Relaxed surfaces of Cr3C2N (P-62m)

Miller indices refer to the conventional cell with roughly a = 4.6 Å, c = 2.6 Å. A slab's termination, or an adsorbate's site, needn't be the most stable one. Unless it was free, the lattice is the bulk crystal's, which may come from another functional.

A (11-20) slab (20 C, 30 Cr and 10 N atoms), relaxed in r2SCAN with the first 24 atoms held:
60
Lattice="5.1562 0 0 2.5781 8.0626 0 0 0 25.9173" pbc="T T F"
Cr 0 0 11.01
Cr 2.578 0 11.01
Cr 2.578 2.696 11.024
Cr 5.156 2.696 11.024
Cr 2.578 5.367 11.024
Cr 5.156 5.367 11.024
C 1.289 1.344 11.795
C 3.867 1.344 11.795
N 1.289 4.031 11.795
N 3.867 4.031 11.795
C 3.867 6.719 11.795
C 6.445 6.719 11.795
Cr 2.578 4.031 13.337
Cr 5.156 4.031 13.337
Cr 2.578 1.336 13.351
Cr 5.156 1.336 13.351
Cr 2.578 6.727 13.351
Cr 5.156 6.727 13.351
N 1.289 0 14.122
N 3.867 0 14.122
C 1.289 2.688 14.122
C 3.867 2.688 14.122
C 3.867 5.375 14.122
C 6.445 5.375 14.122
N 1.289 4.032 7.252
C 3.867 2.566 8.005
C 3.867 5.497 8.004
Cr 2.538 4.031 8.469
Cr 5.197 4.031 8.469
Cr 2.562 1.331 8.812
Cr 5.172 1.331 8.812
Cr 2.563 6.731 8.812
Cr 5.172 6.731 8.812
N 3.867 0.028 9.437
N 3.867 8.034 9.437
C 1.289 2.663 9.471
C 3.867 2.679 9.507
C 3.867 5.383 9.506
C 6.445 5.4 9.472
Cr 2.579 0 15.667
Cr 5.155 0 15.667
Cr 2.578 2.693 15.678
Cr 5.156 2.693 15.678
Cr 2.577 5.369 15.678
Cr 5.157 5.369 15.678
C 1.289 1.313 16.486
C 3.867 1.378 16.472
N 3.867 4.007 16.462
N 6.445 4.056 16.462
C 6.445 6.685 16.472
C 3.867 6.751 16.486
Cr 2.578 4.032 17.938
Cr 5.156 4.032 17.938
Cr 2.587 1.314 17.963
Cr 5.147 1.314 17.963
Cr 2.569 6.749 17.962
Cr 5.165 6.749 17.962
C 1.289 2.686 18.636
C 3.867 5.378 18.636
N 3.867 0 18.656

A (11-20) slab (10 C, 15 Cr and 5 N atoms), relaxed in r2SCAN with the first 12 atoms held:
30
Lattice="2.5781 0 0 0 8.0626 0 0 0 24.3752" pbc="T T F"
N 1.289 0 10.253
C 1.289 2.688 10.253
C 1.289 5.375 10.253
Cr 0 0 11.795
Cr 0 2.696 11.809
Cr 0 5.367 11.809
C 1.289 1.344 12.58
N 1.289 4.031 12.58
C 1.289 6.719 12.58
Cr 0 1.336 14.137
Cr 0 4.031 14.122
Cr 0 6.727 14.137
Cr 0 0 7.242
Cr 0 2.682 7.275
Cr 0 5.38 7.275
C 1.289 1.34 7.877
N 1.289 4.031 7.857
C 1.289 6.722 7.877
Cr 0 1.338 9.488
Cr 0 4.031 9.47
Cr 0 6.725 9.488
N 1.289 0 14.882
C 1.289 2.684 14.891
C 1.289 5.379 14.891
Cr 0 0 16.459
Cr 0 2.717 16.487
Cr 0 5.346 16.487
C 1.289 1.354 17.067
N 1.289 4.031 17.14
C 1.289 6.709 17.067

A (21-31) slab (16 C, 24 Cr and 8 N atoms), relaxed in r2SCAN with the first 18 atoms held:
48
Lattice="5.3212 0 0 0.4621 6.9312 0 0 0 24.5578" pbc="T T F"
Cr 3.86 1.488 10.425
N 4.372 6.421 10.638
Cr 1.024 6.731 10.859
C 1.087 4.722 11.075
Cr 3.073 5.031 11.286
C 3.123 3.023 11.512
Cr 5.109 3.322 11.736
N 5.159 1.325 11.95
Cr 1.811 1.634 12.171
C 2.336 6.557 12.387
Cr 4.322 6.865 12.597
C 4.372 4.858 12.824
Cr 1.037 5.157 13.048
N 1.087 3.159 13.261
Cr 3.06 3.469 13.483
C 3.123 1.46 13.699
Cr 5.109 1.769 13.909
C 5.621 6.693 14.136
C 3.663 4.781 7.065
C 4.988 4.47 7.396
Cr 4.972 6.403 7.538
Cr 1.849 4.615 7.777
N 1.848 2.791 8.128
Cr 3.761 3.05 8.267
C 3.931 1.081 8.388
Cr 0.555 1.369 8.697
C 1.151 6.287 8.751
Cr 3.112 6.578 9.125
N 3.104 4.588 9.379
Cr 5.094 4.899 9.556
C 5.129 2.896 9.758
Cr 1.81 3.196 9.993
C 1.874 1.175 10.203
Cr 1.831 0.062 14.37
N 2.331 4.998 14.585
Cr 4.311 5.325 14.792
C 4.378 3.298 14.989
Cr 1.045 3.612 15.216
C 1.102 1.569 15.472
Cr 3.09 1.895 15.691
N 3.526 6.794 15.884
Cr 5.033 0.237 16.094
C 5.614 5.178 16.388
Cr 2.265 5.434 16.458
C 2.387 3.503 16.806
Cr 4.383 3.709 16.849
N 4.557 1.819 17.156
Cr 1.011 2.171 17.257

A (11-21) slab (12 C, 18 Cr and 6 N atoms), relaxed in r2SCAN with the first 12 atoms held:
36
Lattice="5.3212 0 0 -0.787 5.2627 0 0 0 23.2094" pbc="T T F"
C 1.874 0.116 10.595
C -0.162 1.87 10.595
N 3.123 3.624 10.595
Cr 3.86 0.35 10.887
Cr 1.824 2.117 10.876
Cr -0.225 3.869 10.887
C 3.123 1.566 12.323
C 1.087 3.32 12.323
N 4.372 5.074 12.323
Cr 1.811 0.056 12.614
Cr -0.212 1.8 12.614
Cr 3.073 3.566 12.604
N 0.684 0.794 7.209
C 3.943 2.525 7.168
C 1.914 4.273 7.168
Cr 3.836 4.452 7.442
Cr 2.568 0.926 7.469
Cr 0.536 2.677 7.469
C 3.905 0.415 8.874
N 1.878 2.179 8.887
C -0.167 3.923 8.874
Cr 0.573 0.665 9.132
Cr 3.844 2.416 9.138
Cr 1.821 4.159 9.138
N 1.083 1.257 14.062
C 4.367 3.015 14.054
C 2.336 4.765 14.054
Cr 3.063 1.515 14.349
Cr 1.045 3.253 14.349
Cr 4.326 5.021 14.341
C 4.373 0.963 15.839
N 2.343 2.719 15.79
C 0.306 4.468 15.839
Cr 1.038 1.204 15.965
Cr 4.303 2.965 15.971
Cr 2.296 4.694 15.971

A (10-10) slab (8 C, 12 Cr and 4 N atoms), relaxed in r2SCAN with the first 8 atoms held:
24
Lattice="2.5781 0 0 0 4.6549 0 0 0 29.0696" pbc="T T F"
C 1.289 0 12.515
Cr 0 3.099 12.507
Cr 0 0.771 13.867
C 1.289 2.327 13.859
N 1.289 0 15.203
Cr 0 3.113 15.203
Cr 0 0.771 16.538
C 1.289 2.327 16.546
N 1.289 4.556 7.221
Cr 0 3.225 7.279
Cr 0 0.78 8.452
C 1.289 2.311 8.471
C 1.289 0 9.833
Cr 0 3.092 9.841
Cr 0 0.788 11.164
N 1.289 2.33 11.173
C 1.289 0.002 17.889
Cr 0 3.103 17.903
Cr 0 0.783 19.234
N 1.289 2.329 19.229
Cr 0 3.111 20.58
C 1.289 4.651 20.597
Cr 0 0.874 21.828
C 1.289 2.237 21.82

A (22-41) slab (20 C, 30 Cr and 10 N atoms), relaxed in r2SCAN with the first 24 atoms held:
60
Lattice="6.9465 0 0 2.2676 6.566 0 0 0 24.0115" pbc="T T F"
Cr 6.784 1.524 10.335
Cr 5.224 3.723 10.322
Cr 3.655 5.915 10.335
C 4.784 1.759 10.507
C 3.224 3.948 10.507
N 8.611 6.136 10.507
Cr 3.301 0.712 11.396
Cr 1.751 2.888 11.396
Cr 7.138 5.086 11.383
N 1.311 0.934 11.568
C 6.698 3.123 11.568
C 5.138 5.311 11.568
Cr 9.051 6.45 12.443
Cr 5.215 2.076 12.456
Cr 3.664 4.251 12.456
C 4.784 0.109 12.629
N 3.224 2.298 12.629
C 1.665 4.486 12.629
Cr 1.751 1.248 13.504
Cr 7.128 3.44 13.517
Cr 5.578 5.615 13.517
C 6.698 1.473 13.689
N 5.138 3.661 13.689
C 3.578 5.85 13.689
Cr 8.537 6.083 7.243
Cr 4.744 1.703 7.273
Cr 3.158 3.928 7.273
N 2.872 2.047 7.412
C 8.202 4.167 7.377
C 6.616 6.392 7.377
Cr 1.405 1.001 8.214
C 6.381 1.228 8.265
Cr 6.756 3.167 8.254
N 4.822 3.436 8.276
Cr 5.199 5.352 8.254
C 3.244 5.631 8.265
Cr 4.862 0.153 9.278
Cr 3.305 2.355 9.266
Cr 1.732 4.546 9.278
C 2.856 0.383 9.467
C 1.294 2.575 9.467
N 6.684 4.763 9.474
Cr 3.685 2.626 14.541
Cr 5.246 0.428 14.553
Cr 2.117 4.819 14.553
C 3.229 0.655 14.713
C 1.673 2.839 14.713
N 7.067 5.036 14.71
Cr 7.128 1.761 15.677
Cr 5.571 3.97 15.663
Cr 3.991 6.163 15.677
N 8.949 6.377 15.816
C 5.122 1.992 15.862
C 3.555 4.191 15.862
Cr 3.628 0.965 16.569
Cr 2.096 3.114 16.569
Cr 7.49 5.338 16.558
C 7.233 3.518 16.709
C 5.686 5.689 16.709
N 1.846 1.315 16.757

A (20-21) slab (28 C, 42 Cr and 14 N atoms), relaxed in r2SCAN:
84
Lattice="4.6549 0 0 0 13.09 0 0 0 25.3955" pbc="T T F"
Cr 1.409 12.863 7.328
C 2.346 11.236 7.403
C 0.952 3.964 7.631
Cr 4.039 2.882 7.743
Cr 1.549 9.462 7.767
N 4.651 1.062 7.912
N 2.26 7.702 7.938
C 2.297 3.892 8.199
Cr 1.566 5.834 8.219
Cr 3.899 12.212 8.205
C 4.631 10.361 8.469
Cr 1.498 2.011 8.736
Cr 3.82 8.511 8.768
C 2.312 0.218 8.957
C 4.638 6.703 8.966
Cr 3.851 4.873 9.259
Cr 1.522 11.422 9.293
N 2.295 9.597 9.54
N 4.628 3.019 9.569
Cr 3.864 1.192 9.761
Cr 1.523 7.768 9.783
C 2.306 5.899 10.015
C 4.625 12.444 10.058
Cr 1.521 4.073 10.316
Cr 3.85 10.588 10.318
C 2.294 2.231 10.563
C 4.616 8.753 10.585
Cr 1.534 0.375 10.847
Cr 3.871 6.905 10.843
N 4.623 5.074 11.094
N 2.301 11.636 11.117
Cr 3.845 3.238 11.365
Cr 1.524 9.78 11.381
C 4.626 1.393 11.641
C 2.305 7.941 11.644
Cr 1.516 6.097 11.899
Cr 3.843 12.636 11.901
C 2.291 4.253 12.165
C 4.63 10.791 12.167
Cr 1.528 2.405 12.438
Cr 3.856 8.939 12.441
N 2.301 0.576 12.704
N 4.628 7.096 12.691
Cr 3.856 5.267 12.957
Cr 1.529 11.823 12.954
C 4.619 3.419 13.231
C 2.302 9.971 13.229
Cr 3.843 1.575 13.496
Cr 1.516 8.126 13.494
C 2.299 6.279 13.755
C 4.632 12.821 13.751
Cr 1.517 4.434 14.03
Cr 3.852 10.982 14.015
N 2.296 2.598 14.301
N 4.628 9.126 14.279
Cr 3.861 7.297 14.548
Cr 1.544 0.767 14.553
C 4.621 5.441 14.832
C 2.289 12.009 14.81
Cr 3.849 3.599 15.079
Cr 1.522 10.174 15.078
C 2.298 8.318 15.337
C 4.633 1.773 15.38
Cr 1.537 6.48 15.634
Cr 3.85 12.994 15.612
N 2.301 4.653 15.827
N 4.622 11.166 15.856
Cr 1.523 2.799 16.136
Cr 3.849 9.34 16.103
C 2.31 0.969 16.43
C 4.64 7.454 16.438
Cr 1.493 12.251 16.628
Cr 3.825 5.661 16.659
C 2.304 10.401 16.927
Cr 3.894 1.838 17.177
C 4.624 3.78 17.197
Cr 1.571 8.551 17.191
N 2.324 6.61 17.483
N 4.587 13.06 17.457
Cr 3.877 11.3 17.629
Cr 1.712 4.79 17.652
C 3.279 3.709 17.765
C 0.018 9.526 17.993
Cr 3.736 7.899 18.067

A (10-11) slab (20 C, 30 Cr and 10 N atoms), relaxed in r2SCAN:
60
Lattice="4.6549 0 0 0 9.5703 0 0 0 25.1396" pbc="T T F"
C 0.883 8.015 6.874
Cr 1.486 0.143 7.285
C 2.284 2.043 7.52
Cr 3.995 8.534 7.884
Cr 1.555 3.722 7.961
N 4.626 0.716 8.249
N 2.269 5.514 8.294
Cr 1.496 7.255 8.479
Cr 3.835 2.486 8.619
C 2.298 9.125 8.89
C 4.604 4.311 8.955
Cr 1.515 1.426 9.346
Cr 3.801 6.109 9.293
C 4.624 7.938 9.596
C 2.292 3.238 9.69
Cr 3.869 0.264 10.026
Cr 1.502 5.069 10.044
N 4.623 2.086 10.422
N 2.303 6.881 10.423
Cr 1.532 8.675 10.73
Cr 3.859 3.895 10.769
C 2.307 0.954 11.125
C 4.602 5.732 11.118
Cr 1.511 2.784 11.506
Cr 3.835 7.55 11.459
C 4.634 9.38 11.824
C 2.289 4.615 11.864
Cr 3.861 1.651 12.212
Cr 1.521 6.444 12.202
N 4.626 3.475 12.581
N 2.299 8.255 12.559
Cr 1.533 0.508 12.927
Cr 3.848 5.286 12.937
C 2.307 2.35 13.315
C 4.616 7.115 13.276
Cr 3.838 8.946 13.633
Cr 1.507 4.18 13.681
C 4.634 1.205 14.014
C 2.275 5.998 14.022
Cr 3.86 3.055 14.41
Cr 1.532 7.835 14.371
N 2.296 0.074 14.717
N 4.631 4.849 14.717
Cr 1.541 1.896 15.114
Cr 3.83 6.661 15.096
C 4.62 8.492 15.449
C 2.297 3.792 15.544
Cr 3.842 0.734 15.794
Cr 1.474 5.621 15.847
C 4.625 2.605 16.249
C 2.276 7.419 16.184
Cr 1.508 9.244 16.52
Cr 3.823 4.475 16.661
N 4.597 6.216 16.845
N 2.298 1.444 16.891
Cr 3.882 8.008 17.178
Cr 1.667 3.196 17.255
C 4.611 0.117 17.62
Cr 3.814 2.017 17.854
C 3.211 3.716 18.265

A (30-31) slab (36 C, 54 Cr and 18 N atoms), relaxed in r2SCAN with the first 42 atoms held:
108
Lattice="9.027 0 0 -2.4004 8.9951 0 0 0 25.0191" pbc="T T F"
Cr 0.206 0.868 10.722
Cr 5.831 2.354 10.715
Cr 2.415 3.851 10.729
Cr -0.994 5.365 10.722
Cr 4.631 6.852 10.715
Cr 1.215 8.349 10.729
C 4.322 1.153 11.318
N 0.913 2.653 11.318
C 6.531 4.152 11.318
C 3.122 5.651 11.318
N -0.287 7.15 11.318
C 5.331 8.649 11.318
Cr 2.415 1.457 11.914
Cr 8.04 2.944 11.906
Cr 4.624 4.441 11.921
Cr 1.215 5.955 11.914
Cr 6.84 7.441 11.906
Cr 3.424 8.938 11.921
C 0.913 0.244 12.51
C 6.531 1.743 12.51
N 3.122 3.242 12.51
C -0.287 4.741 12.51
C 5.331 6.24 12.51
N 1.922 7.74 12.51
Cr 8.033 0.533 13.113
Cr 4.624 2.047 13.105
Cr 1.222 3.533 13.098
Cr 6.833 5.03 13.113
Cr 3.424 6.544 13.105
Cr 0.022 8.031 13.098
C 3.122 0.833 13.701
C -0.287 2.332 13.701
N 5.331 3.831 13.701
C 1.922 5.331 13.701
C -1.487 6.83 13.701
N 4.13 8.329 13.701
Cr 1.215 1.122 14.304
Cr 6.833 2.636 14.297
Cr 3.431 4.123 14.29
Cr 0.015 5.62 14.304
Cr 5.633 7.134 14.297
Cr 2.231 8.62 14.29
Cr 8.06 0.595 7.309
Cr 4.793 2.053 7.323
Cr 1.375 3.629 7.311
C -0.105 2.359 7.645
C 4.164 8.585 7.618
N 2.102 5.233 7.743
N 3.342 0.926 7.777
C 5.408 3.697 7.785
C 7.429 5.932 8.172
Cr 1.42 1.194 8.348
Cr 7.019 2.68 8.372
Cr 3.601 4.215 8.382
Cr 0.322 5.634 8.376
Cr 5.834 7.127 8.366
Cr 2.342 8.703 8.395
C 7.702 4.601 8.814
C 2.12 2.958 8.919
C 0.931 7.438 8.927
C 6.565 8.908 8.857
N 5.517 1.467 8.962
N 4.402 5.994 8.975
Cr 7.009 0.285 9.527
Cr 3.618 1.761 9.524
Cr 0.191 3.287 9.505
Cr 5.816 4.788 9.507
Cr 2.455 6.258 9.496
Cr -1.002 7.703 9.528
C 2.101 0.549 10.121
N 7.733 2.079 10.117
C 4.325 3.574 10.139
C 0.932 5.064 10.135
C 3.118 8.065 10.111
N 6.521 6.578 10.197
N 6.351 8.933 14.827
C 5.338 1.417 14.898
C 1.91 2.933 14.892
N 7.519 4.439 14.894
C 4.119 5.915 14.888
C 0.725 7.426 14.889
Cr 6.868 0.163 15.487
Cr 3.423 1.718 15.487
Cr 0 3.228 15.488
Cr 5.656 4.752 15.519
Cr 2.203 6.196 15.523
Cr -1.161 7.733 15.496
N 0.67 4.972 16.014
N 1.926 0.511 16.102
C 4.132 3.514 16.099
C 2.923 7.973 16.104
C 7.5 1.922 16.173
C 6.341 6.638 16.223
Cr 0.035 0.78 16.614
Cr 2.206 3.835 16.645
Cr 4.373 6.713 16.644
Cr 1.026 8.336 16.648
Cr 5.608 2.322 16.683
Cr -1.104 5.318 16.665
C 5.915 7.917 16.864
C -0.095 6.938 17.145
N 4.097 1.202 17.292
N 3.019 5.473 17.259
C 0.769 2.586 17.387
C 6.353 4.069 17.389
Cr 2.325 1.502 17.686
Cr 7.936 3.013 17.691
Cr 4.45 4.463 17.707

A (21-30) slab (14 C, 21 Cr and 7 N atoms), relaxed in r2SCAN with the first 16 atoms held:
42
Lattice="2.5781 0 0 0 12.3158 0 0 0 24.9396" pbc="T T F"
Cr 0 3.821 10.692
C 1.289 7.917 10.689
Cr 0 1.171 11.188
N 1.289 5.278 11.197
C 1.289 2.639 11.705
Cr 0 10.842 11.711
C 1.289 0 12.213
Cr 0 8.219 12.216
Cr 0 5.57 12.711
N 1.289 9.677 12.721
Cr 0 2.925 13.235
C 1.289 7.038 13.229
Cr 0 0.302 13.74
C 1.289 4.398 13.736
N 1.289 1.759 14.244
Cr 0 9.968 14.235
Cr 0 10.015 7.279
C 1.289 11.311 7.705
Cr 0 7.335 7.763
N 1.289 8.75 8.076
Cr 0 4.696 8.237
C 1.289 6.128 8.609
Cr 0 2.079 8.785
C 1.289 3.507 9.121
Cr 0 11.742 9.152
N 1.289 0.882 9.651
Cr 0 9.072 9.66
Cr 0 6.447 10.191
C 1.289 10.542 10.18
C 1.289 11.44 14.737
Cr 0 7.321 14.764
C 1.289 8.798 15.247
Cr 0 4.677 15.288
Cr 0 2.043 15.779
N 1.289 6.152 15.781
C 1.289 3.512 16.154
Cr 0 11.723 16.298
C 1.289 0.843 16.634
Cr 0 9.167 16.79
Cr 0 6.608 17.23
N 1.289 10.537 17.196
C 1.289 7.876 17.636

A (11-20) slab (40 C, 60 Cr and 20 N atoms), relaxed in r2SCAN with the first 48 atoms held:
120
Lattice="9.5703 0 0 4.0144 8.6877 0 0 0 25.9173" pbc="T T F"
Cr 4.785 0 11.01
Cr 1.125 0.72 11.024
Cr 7.056 1.452 11.024
Cr 3.396 2.172 11.01
Cr 9.306 2.891 11.024
Cr 5.667 3.624 11.024
Cr 2.007 4.344 11.01
Cr 7.918 5.063 11.024
Cr 4.278 5.796 11.024
Cr 10.189 6.516 11.01
Cr 6.529 7.235 11.024
Cr 12.46 7.968 11.024
C 2.959 0.362 11.795
N 8.876 1.086 11.795
C 5.223 1.81 11.795
C 1.57 2.534 11.795
N 7.487 3.258 11.795
C 3.834 3.982 11.795
C 9.751 4.706 11.795
N 6.098 5.43 11.795
C 12.015 6.154 11.795
C 8.362 6.878 11.795
N 4.709 7.602 11.795
C 10.626 8.326 11.795
Cr 0 0 13.337
Cr 8.181 2.172 13.337
Cr 6.792 4.344 13.337
Cr 5.403 6.516 13.337
Cr 5.91 0.72 13.351
Cr 2.271 1.452 13.351
Cr 4.521 2.891 13.351
Cr 10.452 3.624 13.351
Cr 3.132 5.063 13.351
Cr 9.063 5.796 13.351
Cr 11.314 7.235 13.351
Cr 7.674 7.968 13.351
C 7.744 0.362 14.122
N 4.091 1.086 14.122
C 10.008 1.81 14.122
C 6.355 2.534 14.122
N 2.702 3.258 14.122
C 8.619 3.982 14.122
C 4.966 4.706 14.122
N 10.883 5.43 14.122
C 7.23 6.154 14.122
C 3.577 6.878 14.122
N 9.494 7.602 14.122
C 5.841 8.326 14.122
N 6.25 2.467 8.004
C 8.713 4.042 7.966
C 3.563 6.869 7.984
Cr 8.194 2.202 8.706
Cr 6.825 4.343 8.706
Cr 5.938 0.716 8.782
Cr 2.277 1.426 8.85
Cr 4.53 2.918 8.782
Cr 10.441 3.602 8.776
Cr 3.142 5.072 8.784
Cr 9.038 5.795 8.776
Cr 5.375 6.502 8.754
Cr 11.325 7.241 8.784
Cr 7.653 7.985 8.85
Cr 13.56 8.668 8.754
N 2.702 3.249 9.323
N 9.486 7.605 9.323
C 7.743 0.354 9.425
C 10.008 1.81 9.38
C 4.958 4.708 9.425
N 10.883 5.43 9.446
C 7.229 6.154 9.38
C 5.809 8.306 9.399
N 4.105 1.095 9.461
C 6.394 2.559 9.499
C 8.61 3.976 9.515
C 3.573 6.875 9.528
Cr 4.783 0.005 15.661
Cr 1.13 0.717 15.677
Cr 7.056 1.453 15.69
Cr 3.4 2.168 15.661
Cr 9.306 2.895 15.677
Cr 5.668 3.624 15.69
Cr 11.574 4.347 15.664
Cr 7.92 5.061 15.677
Cr 4.271 5.798 15.682
Cr 10.19 6.511 15.664
Cr 6.528 7.24 15.677
Cr 12.458 7.961 15.682
N 8.876 1.088 16.422
C 1.576 2.529 16.41
C 3.838 3.973 16.429
N 6.1 5.429 16.422
C 8.361 6.886 16.41
C 10.62 8.333 16.429
C 2.938 0.349 16.478
C 5.219 1.808 16.467
N 7.491 3.26 16.451
C 9.764 4.714 16.487
C 12.014 6.153 16.545
N 4.712 7.604 16.511
Cr 9.542 0.076 17.951
Cr 5.891 0.728 18.041
Cr 2.323 1.51 17.977
Cr 8.176 2.193 18.019
Cr 4.521 2.871 18.041
Cr 10.441 3.558 17.986
Cr 6.809 4.33 18.019
Cr 3.148 4.962 17.971
Cr 8.999 5.814 17.986
Cr 5.461 6.458 17.951
Cr 11.228 7.292 17.971
Cr 7.749 7.991 17.977
C 7.827 0.24 18.577
C 10.085 1.693 18.571
C 6.354 2.533 18.612
N 2.63 3.367 18.613
C 8.683 4.023 18.627
C 4.89 4.832 18.577
C 7.156 6.273 18.571
N 9.563 7.491 18.613
N 4.029 1.046 18.674
